Relaxed structures from a DFT study of interstitial O near the interface of amorphous SiO2 on amorphous InGaZnO4 (model 2)

They can include metastable forms and reference structures, such as a clean host or a free molecule. Learned potentials proposed many of the starting structures, and made any amorphous part.

A periodic cell (Ga20In20O151Si35Zn20), relaxed in r2SCAN:
246
Lattice="11 0 0 0 11 0 0 0 26.7144" pbc="T T T"
In 10.966 9.082 0.11
O 6.974 1.411 0.168
O 3.529 9.07 0.157
Zn 9.052 1.246 0.262
O 7.24 3.89 0.491
Zn 10.851 3.618 0.638
O 6.697 6.838 0.724
Zn 5.889 0.104 0.933
O 6.808 9.431 0.902
O 9.733 10.619 1.02
Ga 2.553 10.518 1.111
Zn 2.655 7.563 1.247
O 9.726 7.931 1.41
O 3.973 6.256 1.659
O 4.245 0.072 1.79
Zn 2.596 2.458 1.792
O 9.542 2.473 1.816
O 1.455 9.182 1.837
O 1.308 3.94 2
O 10.204 5.111 2.04
O 8.757 5.389 2.074
O 1.683 0.841 2.19
In 8.451 9.302 2.327
Zn 10.598 0.783 2.443
In 7.834 3.399 2.621
In 5.709 6.659 2.607
Zn 10.791 6.918 2.557
O 3.788 3.364 2.93
O 1.606 6.891 3.03
In 2.862 5.195 3.127
O 6.614 1.972 3.428
O 7.431 7.644 3.484
Ga 4.599 10.313 3.466
O 8.963 10.856 3.59
In 0.026 3.687 3.661
O 6.713 5.062 3.675
Ga 1.721 8.665 3.674
O 3.603 8.793 3.725
O 6.399 10.193 3.757
Ga 8.421 6.008 3.978
Zn 4.865 2.399 4.145
O 0.168 1.719 4.213
Zn 1.927 0.893 4.309
O 9.114 4.131 4.401
O 4.42 6.258 4.421
O 3.883 0.642 4.526
Ga 7.393 0.658 4.492
O 10.008 6.811 4.477
O 0.969 10.069 4.646
Zn 10.147 0.185 5.147
O 1.511 4.66 5.06
Zn 6.866 8.686 5.138
Ga 5.691 5.149 5.361
Ga 3.729 7.706 5.468
O 1.811 7.819 5.587
O 8.664 1.376 5.689
O 4.539 3.659 5.675
O 5.033 9.006 6.002
Ga 2.712 3.649 6.142
In 0.262 6.345 6.12
O 6.662 6.732 6.12
O 8.264 9.594 6.127
O 6.197 0.968 6.241
O 2.327 1.826 6.266
In 9.054 3.285 6.413
O 7.034 4.233 6.417
In 4.332 0.055 6.532
Ga 1.095 9.504 6.486
O 10.979 10.991 6.942
O 4.003 6.646 7.037
O 9.551 5.331 7.116
Zn 7.894 0.413 7.319
Zn 6.161 2.695 7.282
Ga 7.733 5.796 7.335
O 2.691 9.918 7.289
Ga 0.885 1.502 7.43
O 10.861 8.338 7.445
O 10.88 3.034 7.459
Zn 5.581 7.739 7.513
Ga 9.041 8.848 7.577
O 2.754 4.121 7.916
O 8.044 2.295 8.143
O 1.065 6.118 8.181
Ga 2.969 5.961 8.368
O 8.193 7.412 8.364
O 4.439 0.624 8.593
Zn 0.044 4.51 8.705
O 8.381 10.132 8.801
Zn 3.347 2.512 8.859
O 5.394 3.073 9.007
O 1.678 1.43 9.092
O 7.187 5.251 9.078
O 5.415 8.731 9.072
Ga 0.658 7.827 9.222
In 3.544 9.721 9.185
O 2.575 7.75 9.544
Ga 8.607 2.712 9.819
O 4.157 5.749 9.818
Ga 8.715 6.182 9.819
Ga 5.65 4.65 9.924
O 0.509 9.583 10.029
Zn 9.841 10.58 10.028
O 9.963 1.514 10.178
O 9.492 4.396 10.159
O 10.329 7.078 10.239
In 7.048 8.957 10.293
In 5.277 1.347 10.434
Ga 0.699 1.994 10.515
O 3.679 2.634 10.846
O 1.041 3.821 10.816
O 7.355 2.162 11.104
Ga 3.695 7.084 11.128
O 3.497 10.6 11.068
O 7.879 7.129 11.182
O 6.102 10.625 11.311
O 8.74 9.742 11.53
Ga 2.739 3.919 11.649
In 1.57 10.115 11.739
O 5.895 4.739 11.756
Zn 10.576 4.678 11.909
O 5.296 7.859 11.874
O 0.915 1.101 12.095
O 2.976 5.687 12.235
In 9.659 7.947 12.251
O 2.702 8.267 12.273
In 7.644 0.405 12.432
Zn 6.918 3.389 12.675
In 6.684 6.415 12.769
In 4.402 9.64 12.754
O 10.775 6.299 12.856
Zn 1.466 7.04 13.162
O 0.305 9.062 13.296
O 2.592 3.412 13.42
O 6.178 1.827 13.477
O 8.08 4.74 13.52
O 10.343 3.47 13.598
O 9.007 0.733 13.839
O 8.161 7.578 13.831
O 2.448 10.486 13.797
In 0.948 2.101 13.881
O 5.608 10.46 14.193
In 3.468 5.07 14.255
O 5.282 6.207 14.413
Si 1.144 9.848 14.48
Si 9.174 4.1 14.562
Si 5.613 0.979 14.75
O 0.177 0.062 14.999
O 2.17 6.494 15.071
Si 9.536 10.984 15.135
O 4.156 1.52 15.231
O 8.957 9.503 15.325
O 8.295 3.023 15.403
Si 8.168 8.108 15.357
O 4.029 8.224 15.621
O 1.632 2.457 15.729
O 9.846 5.011 15.748
Si 5.301 7.221 15.712
O 6.605 8.13 15.814
O 1.439 8.906 15.752
O 6.605 1.14 16.037
Si 2.52 7.753 16.047
Si 3.157 2.394 16.132
O 3.867 3.968 16.143
O 9.201 0.791 16.485
Si 7.991 1.854 16.47
O 8.889 7.247 16.501
O 5.088 6.203 16.957
Si 9.383 5.831 17.072
Si 4.633 4.726 17.417
O 2.535 7.489 17.627
O 3.157 1.925 17.667
O 5.893 3.857 17.846
O 8.19 5.077 17.867
O 7.984 2.424 17.977
O 10.528 6.134 18.174
O 0.733 0.753 18.413
Si 7.384 3.823 18.484
O 3.602 4.814 18.629
Si 2.008 1.741 18.783
Si 2.556 7.893 19.193
O 1.385 3.157 19.252
O 9.848 9.749 19.278
O 2.971 9.43 19.453
Si 10.838 0.028 19.573
Si 10.837 6.519 19.725
O 1.107 7.509 19.773
O 2.88 1.051 19.968
O 3.623 7.015 20.011
O 7.363 3.833 20.09
Si 3.774 5.422 20.13
O 9.908 1.111 20.365
O 0.119 5.119 20.512
O 9.677 7.4 20.458
Si 2.542 10.575 20.528
Si 9.281 8.965 20.63
O 0.945 10.482 20.637
Si 1.248 3.956 20.655
O 5.245 5.204 20.677
O 2.647 4.701 21.024
O 7.69 9.025 20.997
Si 6.503 4.452 21.316
Si 9.384 0.573 21.813
O 0.98 2.824 21.777
O 7.763 0.516 21.929
O 9.813 9.96 21.861
O 3.175 10.433 21.98
O 7.387 5.537 22.088
O 5.919 3.286 22.262
O 5.639 9.869 22.329
Si 7.231 9.99 22.251
O 10.023 1.514 22.955
Si 4.385 10.612 23.012
Si 0.451 2.257 23.187
O 4.826 1.133 23.303
O 9.615 4.983 23.326
Si 8.257 5.881 23.4
O 8.849 7.399 23.352
Si 5.303 2.64 23.589
O 7.813 9.691 23.747
O 1.357 1.211 24.046
O 3.969 3.402 24.163
O 0.475 3.504 24.2
O 0.909 6.037 24.284
Si 8.866 8.637 24.4
O 3.91 9.946 24.396
Si 10.753 4.91 24.451
O 6.449 2.737 24.742
O 7.442 5.58 24.734
O 3.192 7.38 24.809
O 10.278 9.18 24.883
Si 2.03 6.4 25.398
Si 3.999 8.674 25.383
O 5.578 8.31 25.466
Si 1.211 1.292 25.678
Si 3.457 3.54 25.693
O 8.16 8.062 25.787
O 2.734 4.973 25.889
O 10.147 4.909 25.975
O 10.818 1.909 26.233
O 2.419 2.349 26.22
O 1.508 10.824 26.292
Si 6.344 2.847 26.357
O 4.755 3.183 26.648
In 8.264 5.671 26.604
O 1.288 7.171 26.609
Si 6.739 8.198 26.555

A periodic cell (Ga20In20O151Si35Zn20), relaxed in r2SCAN:
246
Lattice="11 0 0 0 11 0 0 0 26.7144" pbc="T T T"
O 6.899 1.29 0.009
In 8.279 5.571 0.037
O 3.562 9.09 0.111
In 10.997 9.196 0.061
Zn 8.892 1.021 0.192
Zn 10.533 3.337 0.544
O 7.157 3.821 0.485
O 6.803 6.9 0.757
Zn 5.757 0.136 0.917
O 6.72 9.464 0.932
O 9.616 10.456 1.04
O 10.091 7.487 1.067
Ga 2.517 10.565 1.101
Zn 2.845 7.647 1.292
Zn 0.439 6.037 1.379
O 9.321 2.321 1.643
Zn 2.163 2.658 1.736
O 4.029 6.227 1.709
O 1.444 9.175 1.732
O 4.17 0.039 1.836
O 0.773 4.141 1.898
O 8.954 5.249 2.02
O 1.523 0.896 2.052
O 9.832 7.99 2.431
Zn 10.462 0.896 2.487
In 8.23 9.495 2.458
In 5.805 6.565 2.602
In 7.834 3.451 2.704
O 1.538 6.799 2.855
O 3.359 3.367 2.982
O 6.515 1.944 3.376
In 2.961 5.346 3.353
Ga 8.963 6.509 3.365
O 7.457 7.641 3.509
Ga 4.551 10.248 3.515
O 8.905 0.061 3.584
O 6.49 4.879 3.568
Ga 1.5 8.553 3.573
O 3.441 8.786 3.686
O 6.386 10.176 3.767
Zn 4.758 2.471 3.942
In 0.014 3.924 3.922
Zn 1.899 0.858 4.154
O 0.252 1.828 4.205
O 9.068 3.635 4.399
O 3.815 0.654 4.465
O 10.294 6.059 4.488
O 4.469 6.357 4.483
O 0.86 10.043 4.549
Ga 7.296 0.742 4.562
Zn 10.146 0.285 5.138
O 1.649 4.694 5.16
Zn 6.82 8.623 5.218
Ga 5.785 5.13 5.298
O 1.706 7.808 5.492
Ga 3.651 7.798 5.457
O 4.569 3.661 5.578
O 8.602 1.264 5.828
O 4.977 9.078 5.943
O 8.367 9.422 6.014
Ga 2.809 3.623 6.188
O 6.578 6.729 6.207
O 6.137 0.969 6.277
In 0.294 6.324 6.265
O 2.447 1.802 6.405
In 9.025 3.241 6.446
O 7.042 4.231 6.436
Ga 1.057 9.503 6.415
In 4.201 0.178 6.52
O 0.009 0.006 6.907
O 3.834 6.798 7.062
O 9.54 5.302 7.236
O 2.657 9.881 7.246
Zn 6.133 2.72 7.296
Zn 7.82 0.422 7.41
O 10.908 3.03 7.436
Ga 7.716 5.796 7.355
Ga 0.911 1.495 7.454
Zn 5.483 7.754 7.506
O 10.873 8.327 7.463
Ga 9.031 8.82 7.565
O 2.836 4.141 7.944
O 8.01 2.316 8.193
O 1.053 6.09 8.279
Ga 2.957 5.97 8.409
O 8.188 7.412 8.4
O 4.391 0.632 8.61
Zn 10.96 4.49 8.727
O 8.359 10.123 8.77
Zn 3.314 2.509 8.9
O 5.38 3.072 9.035
O 1.645 1.427 9.144
O 7.178 5.244 9.109
O 5.396 8.762 9.058
In 3.514 9.727 9.164
Ga 0.645 7.845 9.264
O 2.552 7.779 9.598
O 4.179 5.797 9.828
Ga 8.705 6.183 9.835
Ga 8.571 2.731 9.864
Ga 5.638 4.653 9.95
Zn 9.807 10.586 10.025
O 0.478 9.601 10.052
O 9.925 1.519 10.205
O 9.474 4.398 10.214
O 10.316 7.089 10.273
In 7.012 8.937 10.306
In 5.252 1.343 10.446
Ga 0.658 2 10.556
O 3.671 2.643 10.88
O 1.021 3.818 10.863
O 7.326 2.168 11.138
O 3.485 10.597 11.067
Ga 3.688 7.107 11.15
O 7.871 7.129 11.203
O 6.088 10.629 11.324
O 8.712 9.747 11.521
Ga 2.72 3.92 11.68
In 1.564 10.131 11.748
O 5.875 4.748 11.788
Zn 10.567 4.692 11.948
O 5.299 7.88 11.878
O 0.893 1.109 12.132
O 2.968 5.696 12.242
In 9.652 7.963 12.259
O 2.705 8.281 12.316
In 7.632 0.408 12.444
Zn 6.902 3.4 12.702
In 6.684 6.425 12.784
In 4.398 9.662 12.764
O 10.765 6.316 12.889
Zn 1.458 7.052 13.178
O 0.295 9.088 13.306
O 6.189 1.833 13.509
O 2.594 3.429 13.456
O 8.077 4.745 13.546
O 10.339 3.465 13.626
O 8.159 7.598 13.846
O 2.442 10.513 13.812
O 8.986 0.728 13.863
In 0.956 2.11 13.918
O 5.605 10.469 14.212
In 3.481 5.095 14.259
O 5.289 6.236 14.428
Si 1.139 9.869 14.489
Si 9.172 4.103 14.586
Si 5.62 0.985 14.775
O 0.175 0.083 15.019
O 2.178 6.508 15.08
O 4.165 1.54 15.243
Si 9.533 10.994 15.158
O 8.292 3.038 15.444
Si 8.173 8.121 15.374
O 8.978 9.507 15.36
O 4.032 8.251 15.626
Si 5.307 7.255 15.724
O 1.649 2.477 15.765
O 9.862 5.019 15.757
O 6.611 8.163 15.83
O 1.437 8.921 15.758
Si 2.525 7.773 16.047
O 6.605 1.144 16.07
Si 3.181 2.426 16.145
O 3.892 4 16.156
O 9.202 0.802 16.51
Si 7.989 1.863 16.503
O 8.881 7.246 16.515
O 5.103 6.239 16.972
Si 9.412 5.842 17.079
Si 4.663 4.758 17.428
O 2.55 7.501 17.625
O 3.212 1.969 17.684
O 5.93 3.9 17.856
O 8.248 5.08 17.907
O 7.984 2.429 18.014
O 10.578 6.166 18.156
O 0.788 0.788 18.396
Si 7.412 3.844 18.511
O 3.65 4.841 18.658
Si 2.054 1.779 18.787
Si 2.583 7.925 19.183
O 9.906 9.766 19.234
O 1.426 3.191 19.261
O 2.992 9.467 19.419
Si 10.881 0.056 19.539
Si 10.876 6.548 19.708
O 1.14 7.544 19.778
O 2.917 1.086 19.977
O 3.655 7.061 20.012
O 7.383 3.88 20.119
Si 3.816 5.471 20.149
O 9.93 1.137 20.309
O 9.709 7.421 20.435
O 0.152 5.154 20.506
Si 2.574 10.602 20.509
Si 9.321 8.988 20.581
O 0.976 10.524 20.625
Si 1.286 4 20.655
O 5.284 5.283 20.722
O 7.73 9.031 20.938
O 2.682 4.746 21.038
Si 6.511 4.468 21.35
Si 9.383 0.6 21.747
O 7.761 0.526 21.84
O 0.995 2.882 21.785
O 9.833 9.994 21.81
O 3.219 10.429 21.952
O 5.863 3.264 22.207
O 7.392 5.479 22.22
Si 7.267 9.992 22.191
O 5.681 9.794 22.279
O 10.003 1.547 22.894
Si 4.444 10.556 22.97
Si 0.438 2.26 23.155
O 4.95 1.05 23.283
O 9.655 5.028 23.423
O 8.828 7.431 23.378
Si 5.314 2.588 23.545
Si 8.282 5.904 23.495
O 7.873 9.757 23.691
O 1.342 1.177 23.974
O 3.92 3.238 24.118
O 0.448 3.45 24.24
O 1.014 5.966 24.31
O 3.949 9.89 24.345
Si 8.891 8.697 24.391
Si 10.813 4.893 24.511
O 6.45 2.808 24.689
O 3.274 7.331 24.798
O 10.346 9.191 24.826
O 7.521 5.649 24.868
Si 2.185 6.288 25.384
Si 4.056 8.648 25.36
O 5.629 8.28 25.462
Si 1.148 1.222 25.599
Si 3.45 3.39 25.656
O 8.209 8.258 25.821
O 2.877 4.878 25.863
O 10.692 1.7 26.116
O 10.263 4.914 26.069
O 2.282 2.336 26.2
O 1.529 10.774 26.212
Si 6.326 2.78 26.309
O 4.713 2.968 26.61
Si 6.784 8.243 26.567
O 1.478 6.974 26.662

A periodic cell (Ga20In20O151Si35Zn20, charge +1, net moment 1 μB), relaxed in r2SCAN:
246
Lattice="11 0 0 0 11 0 0 0 26.7144" pbc="T T T"
O 6.905 1.343 0.086
In 8.306 5.637 0.081
O 3.539 9.081 0.113
In 10.954 9.201 0.057
Zn 8.875 1.076 0.256
Zn 10.556 3.324 0.542
O 7.21 3.86 0.541
O 6.764 6.908 0.759
Zn 5.722 0.135 0.869
O 6.686 9.477 0.894
O 10.012 7.497 1.009
Ga 2.499 10.525 1.11
O 9.595 10.486 1.081
Zn 2.788 7.649 1.275
Zn 0.338 6.016 1.376
Zn 2.268 2.601 1.66
O 3.95 6.232 1.722
O 1.409 9.133 1.745
O 4.152 0.039 1.824
O 9.386 2.352 1.753
O 0.847 4.097 1.856
O 1.542 0.872 2.084
O 9.033 5.33 2.098
O 9.776 7.99 2.379
In 8.17 9.481 2.44
Zn 10.488 0.796 2.464
In 5.749 6.582 2.588
In 7.919 3.542 2.777
O 1.348 6.718 2.946
O 3.292 3.331 3.06
In 2.892 5.342 3.333
O 6.577 2.052 3.441
Ga 8.941 6.575 3.479
O 7.36 7.692 3.476
Ga 4.525 10.219 3.494
O 8.884 0.021 3.631
O 6.507 4.926 3.564
Ga 1.418 8.493 3.598
O 3.388 8.769 3.666
O 6.364 10.22 3.721
In 0.165 3.661 3.817
Zn 4.771 2.482 3.95
Zn 1.916 0.792 4.179
O 0.207 1.666 4.235
O 9.277 4.004 4.447
O 3.837 0.639 4.462
O 4.421 6.329 4.466
Ga 7.262 0.745 4.553
O 0.801 10.003 4.566
O 9.796 6.998 4.974
O 1.558 4.673 5.138
Zn 10.098 0.154 5.151
Zn 6.84 8.621 5.208
Ga 5.772 5.149 5.285
Ga 3.639 7.785 5.446
O 1.71 7.791 5.513
O 4.572 3.665 5.604
O 8.652 1.33 5.78
O 4.969 9.081 5.897
O 8.227 9.608 6.137
O 6.173 0.978 6.237
Ga 2.786 3.628 6.167
O 6.56 6.737 6.183
O 2.417 1.804 6.341
In 0.212 6.327 6.256
In 9.087 3.299 6.443
O 7.084 4.233 6.369
Ga 1.054 9.464 6.434
In 4.234 0.148 6.505
O 10.988 10.998 6.887
O 3.852 6.794 7.051
Zn 6.137 2.746 7.232
O 2.649 9.907 7.242
O 9.546 5.263 7.311
Ga 7.737 5.816 7.304
Zn 7.852 0.379 7.366
Ga 0.916 1.48 7.434
O 10.915 3.01 7.473
Zn 5.487 7.76 7.5
O 10.868 8.36 7.504
Ga 9.031 8.828 7.569
O 2.828 4.136 7.923
O 7.966 2.284 8.153
O 1.055 6.096 8.25
Ga 2.95 5.981 8.389
O 8.181 7.409 8.355
O 4.405 0.65 8.579
Zn 0.014 4.481 8.776
O 8.367 10.117 8.804
Zn 3.34 2.504 8.862
O 5.396 3.079 8.984
O 5.399 8.802 9.026
O 1.681 1.418 9.112
O 7.171 5.24 9.051
In 3.504 9.739 9.164
Ga 0.641 7.845 9.27
O 2.553 7.784 9.583
Ga 8.569 2.7 9.845
O 4.17 5.792 9.807
Ga 8.699 6.159 9.801
Ga 5.644 4.671 9.924
O 9.943 1.506 10.13
O 0.475 9.593 10.075
Zn 9.795 10.568 10.073
O 9.448 4.369 10.216
O 10.306 7.063 10.246
In 7.003 8.923 10.31
In 5.264 1.325 10.441
Ga 0.666 1.991 10.515
O 3.714 2.693 10.817
O 1.022 3.822 10.795
O 7.317 2.131 11.107
Ga 3.691 7.107 11.14
O 3.488 10.625 11.055
O 7.867 7.109 11.17
O 6.076 10.611 11.318
O 8.697 9.728 11.547
Ga 2.716 3.941 11.638
O 5.898 4.74 11.751
O 5.31 7.879 11.848
In 1.569 10.134 11.755
Zn 10.55 4.673 11.939
O 0.896 1.12 12.096
O 2.97 5.701 12.226
In 9.653 7.94 12.247
O 2.721 8.291 12.304
In 7.587 0.369 12.491
Zn 6.926 3.392 12.672
In 6.689 6.412 12.772
In 4.401 9.658 12.76
O 10.788 6.307 12.853
Zn 1.463 7.07 13.189
O 0.309 9.068 13.307
O 2.6 3.414 13.4
O 6.169 1.856 13.493
O 8.091 4.736 13.517
O 10.35 3.466 13.612
O 8.992 0.747 13.843
O 8.169 7.575 13.828
O 2.438 10.522 13.801
In 0.959 2.102 13.897
O 5.642 10.49 14.176
In 3.465 5.078 14.253
O 5.279 6.224 14.4
Si 1.141 9.868 14.489
Si 9.18 4.104 14.575
Si 5.617 1.003 14.767
O 0.171 0.084 15
Si 9.527 0 15.141
O 2.18 6.511 15.076
O 4.153 1.523 15.237
O 8.962 9.512 15.314
O 8.301 3.04 15.43
Si 8.178 8.115 15.353
O 4.039 8.249 15.599
O 1.653 2.503 15.731
O 9.861 5.029 15.741
Si 5.307 7.241 15.699
O 6.613 8.147 15.797
O 1.45 8.927 15.757
Si 2.536 7.777 16.047
O 6.602 1.166 16.057
Si 3.177 2.424 16.139
O 3.9 3.99 16.145
O 9.193 0.798 16.496
Si 7.992 1.873 16.499
O 8.897 7.259 16.501
O 5.098 6.231 16.948
Si 9.414 5.85 17.07
Si 4.663 4.753 17.423
O 2.573 7.519 17.626
O 3.188 1.97 17.675
O 5.931 3.903 17.862
O 8.243 5.092 17.892
O 7.992 2.443 18.008
O 10.58 6.165 18.149
O 0.776 0.784 18.394
Si 7.417 3.856 18.512
O 3.646 4.836 18.65
Si 2.038 1.778 18.786
Si 2.595 7.922 19.193
O 9.898 9.768 19.234
O 1.405 3.184 19.27
Si 10.875 0.054 19.542
O 3.004 9.46 19.455
Si 10.875 6.547 19.703
O 1.146 7.534 19.771
O 2.91 1.089 19.97
O 3.664 7.046 20.013
O 7.395 3.897 20.122
Si 3.81 5.454 20.148
O 9.929 1.136 20.319
O 9.707 7.42 20.428
O 0.137 5.154 20.508
Si 2.571 10.611 20.52
Si 9.312 8.984 20.574
O 0.972 10.524 20.627
Si 1.27 3.999 20.66
O 5.267 5.24 20.739
O 7.718 9.026 20.926
O 2.668 4.74 21.034
Si 6.515 4.456 21.363
O 7.753 0.522 21.838
Si 9.376 0.59 21.75
O 0.98 2.896 21.81
O 9.82 9.983 21.812
O 3.206 10.49 21.974
O 5.907 3.238 22.235
Si 7.246 9.989 22.172
O 7.366 5.48 22.251
O 5.658 9.799 22.261
O 9.997 1.528 22.909
Si 4.443 10.568 22.981
Si 0.423 2.254 23.168
O 4.994 1.036 23.353
O 8.836 7.416 23.393
O 9.621 4.995 23.452
Si 8.264 5.898 23.522
Si 5.356 2.581 23.58
O 7.838 9.74 23.677
O 1.336 1.177 23.995
O 3.952 3.23 24.14
O 0.421 3.427 24.279
O 0.977 5.953 24.324
O 3.929 9.887 24.347
Si 8.866 8.699 24.38
Si 10.786 4.874 24.53
O 6.472 2.831 24.743
O 3.222 7.33 24.808
O 10.309 9.223 24.831
O 7.524 5.664 24.912
Si 2.149 6.274 25.394
O 5.589 8.253 25.449
Si 4.022 8.641 25.351
Si 1.148 1.214 25.613
Si 3.469 3.397 25.666
O 8.177 8.265 25.812
O 2.854 4.867 25.863
O 10.255 4.908 26.104
O 10.698 1.687 26.166
O 2.317 2.311 26.221
O 1.505 10.761 26.234
Si 6.349 2.837 26.363
Si 6.748 8.239 26.544
O 4.729 3.03 26.656
O 1.441 6.939 26.687

A periodic cell (Ga20In20O151Si35Zn20, charge -1, net moment 1 μB), relaxed in r2SCAN:
246
Lattice="11 0 0 0 11 0 0 0 26.7144" pbc="T T T"
O 4.776 3.103 0.032
O 1.389 6.986 0.027
In 0.056 9.124 0.02
In 8.333 5.755 0.129
O 3.49 9.052 0.166
Zn 8.907 1.079 0.321
O 6.948 1.39 0.294
Zn 10.609 3.356 0.555
O 7.261 3.943 0.593
O 6.739 6.984 0.732
O 9.792 7.631 0.959
O 6.901 9.579 0.974
O 9.78 10.514 1.023
Ga 2.565 10.515 1.141
Zn 2.758 7.655 1.414
Zn 0.124 6.147 1.481
Zn 6.076 0.293 1.654
Zn 2.281 2.593 1.684
O 3.987 6.234 1.692
O 9.441 2.395 1.784
O 1.382 9.157 1.756
O 0.89 4.103 1.866
O 4.201 10.955 1.911
O 1.568 0.868 2.075
O 9.13 5.427 2.191
In 8.575 9.286 2.328
Zn 10.515 0.796 2.482
In 5.775 6.603 2.572
In 7.963 3.565 2.798
O 1.381 6.665 2.898
O 3.342 3.308 3.058
O 10.138 8.052 3.211
O 6.56 1.979 3.287
In 2.908 5.303 3.272
O 7.424 7.716 3.408
O 6.538 4.94 3.547
O 8.868 10.968 3.528
Ga 1.096 8.444 3.562
Ga 4.433 10.128 3.615
Ga 8.953 6.594 3.676
O 3.26 8.701 3.658
O 6.289 10.281 3.671
In 0.193 3.64 3.806
Zn 4.779 2.42 3.986
Zn 1.896 0.714 4.124
O 0.235 1.657 4.249
O 4.395 6.305 4.44
O 3.784 0.643 4.487
Ga 7.298 0.717 4.493
O 9.322 4 4.472
O 0.811 10.023 4.589
Zn 10.063 0.172 5.14
O 1.556 4.66 5.148
Zn 6.81 8.689 5.1
Ga 5.767 5.161 5.262
Ga 3.532 7.771 5.365
O 9.287 6.657 5.465
O 1.541 7.732 5.49
O 4.592 3.667 5.601
O 8.606 1.386 5.689
O 4.896 9.111 5.763
O 6.501 6.789 6.093
O 8.202 9.651 6.071
O 6.125 1.034 6.207
Ga 2.795 3.634 6.17
O 7.15 4.298 6.299
In 0.159 6.304 6.355
Ga 1.029 9.47 6.427
In 4.209 0.194 6.517
O 2.476 1.816 6.456
In 9.11 3.264 6.48
O 10.958 10.981 6.923
Ga 7.925 5.957 7.012
O 3.768 6.877 7.016
Zn 6.179 2.828 7.22
O 2.634 9.892 7.229
Zn 7.791 0.435 7.301
Zn 5.465 7.773 7.408
Ga 0.921 1.437 7.451
O 10.958 2.985 7.494
O 9.602 5.186 7.537
O 10.845 8.363 7.517
Ga 9.017 8.895 7.506
O 2.834 4.167 7.919
O 8.007 2.295 8.147
O 8.196 7.441 8.239
O 1.069 6.104 8.311
Ga 2.955 5.998 8.37
O 4.399 0.63 8.594
Zn 3.305 2.503 8.843
Zn 0.058 4.434 8.837
O 8.324 10.146 8.764
O 7.144 5.297 8.912
O 5.378 3.103 8.966
O 5.383 8.788 8.958
O 1.661 1.358 9.146
In 3.501 9.738 9.145
Ga 0.612 7.831 9.275
O 2.528 7.822 9.621
Ga 8.66 6.127 9.664
Ga 8.559 2.706 9.829
Ga 5.676 4.721 9.829
O 4.171 5.827 9.786
Zn 9.755 10.58 10.023
O 0.383 9.541 10.137
O 9.914 1.501 10.184
O 10.268 7.011 10.215
In 6.988 8.944 10.229
O 9.379 4.357 10.281
In 5.286 1.393 10.38
Ga 0.651 1.962 10.526
O 3.652 2.632 10.829
O 0.987 3.806 10.791
O 7.309 2.127 11.104
Ga 3.654 7.115 11.127
O 7.836 7.114 11.077
O 3.432 10.58 11.052
O 6.037 10.63 11.274
O 8.657 9.728 11.518
Ga 2.702 3.916 11.618
O 5.906 4.75 11.687
O 5.279 7.889 11.825
In 1.536 10.109 11.758
Zn 10.484 4.67 11.928
O 0.864 1.098 12.118
In 9.625 7.923 12.149
O 2.947 5.685 12.196
In 7.568 0.37 12.44
O 2.702 8.269 12.352
Zn 6.909 3.407 12.631
In 6.669 6.427 12.693
In 4.389 9.672 12.716
O 10.746 6.303 12.849
Zn 1.411 7.073 13.181
O 0.274 9.054 13.32
O 2.564 3.426 13.402
O 6.173 1.875 13.498
O 10.321 3.443 13.623
O 8.058 4.723 13.554
O 8.145 7.57 13.778
O 2.4 10.53 13.818
O 8.915 0.695 13.871
In 0.948 2.094 13.896
In 3.439 5.095 14.215
O 5.6 10.501 14.16
O 5.258 6.225 14.364
Si 1.107 9.861 14.491
Si 9.156 4.079 14.585
Si 5.599 1.012 14.745
O 0.129 0.07 15.015
O 2.152 6.499 15.089
Si 9.488 10.957 15.15
O 4.136 1.545 15.217
Si 8.151 8.078 15.311
O 8.974 9.452 15.342
O 8.297 3.017 15.467
O 4.014 8.243 15.591
O 1.633 2.498 15.74
Si 5.286 7.24 15.659
O 6.584 8.157 15.745
O 9.861 4.99 15.759
O 1.426 8.923 15.767
Si 2.515 7.772 16.042
O 6.56 1.156 16.061
Si 3.164 2.439 16.124
O 3.884 4.005 16.139
O 9.142 0.744 16.514
Si 7.959 1.838 16.508
O 8.801 7.182 16.475
O 5.1 6.236 16.924
Si 9.401 5.821 17.073
Si 4.669 4.759 17.405
O 2.573 7.52 17.627
O 3.192 1.984 17.664
O 5.947 3.917 17.834
O 7.953 2.392 18.029
O 8.294 5.035 17.957
O 10.57 6.218 18.128
O 0.785 0.789 18.393
Si 7.409 3.818 18.532
O 3.681 4.829 18.659
Si 2.049 1.783 18.778
Si 2.614 7.914 19.194
O 9.905 9.788 19.241
O 1.412 3.183 19.274
O 3.025 9.451 19.464
Si 10.892 0.064 19.551
Si 10.874 6.562 19.691
O 1.17 7.517 19.783
O 2.929 1.089 19.951
O 3.698 7.04 20.001
O 7.344 3.847 20.142
Si 3.821 5.446 20.16
O 9.962 1.157 20.33
O 9.719 7.446 20.425
O 0.113 5.151 20.473
Si 2.598 10.616 20.521
Si 9.319 9.008 20.587
O 0.999 10.523 20.62
Si 1.254 4.007 20.659
O 5.244 5.194 20.814
O 7.727 9.061 20.945
O 2.641 4.769 21.022
Si 6.516 4.422 21.417
O 7.777 0.554 21.829
Si 9.402 0.615 21.764
O 0.978 2.914 21.817
O 9.848 10.008 21.809
O 3.246 10.515 21.965
Si 7.266 10.028 22.201
O 5.961 3.217 22.337
O 7.398 5.46 22.253
O 5.681 9.835 22.318
O 10.02 1.547 22.923
Si 4.438 10.576 23.035
Si 0.442 2.285 23.2
O 4.969 1.046 23.428
O 9.678 5.078 23.445
O 8.779 7.456 23.354
Si 8.282 5.917 23.532
Si 5.396 2.574 23.693
O 7.903 9.809 23.683
O 1.369 1.22 24.015
O 4.019 3.288 24.229
O 0.429 3.474 24.282
O 3.856 9.851 24.341
O 1.019 5.982 24.379
Si 8.889 8.714 24.376
Si 10.807 4.923 24.562
O 10.361 9.165 24.795
O 6.514 2.761 24.858
O 7.572 5.659 24.927
O 3.284 7.306 24.907
Si 4.027 8.668 25.423
Si 2.157 6.301 25.494
O 5.621 8.44 25.517
Si 1.199 1.229 25.647
Si 3.516 3.439 25.756
O 8.176 8.289 25.783
O 2.842 4.882 25.953
O 10.244 4.933 26.116
O 10.751 1.728 26.174
O 2.373 2.322 26.246
O 1.571 10.775 26.235
Si 6.397 2.845 26.492
Si 6.79 8.381 26.608
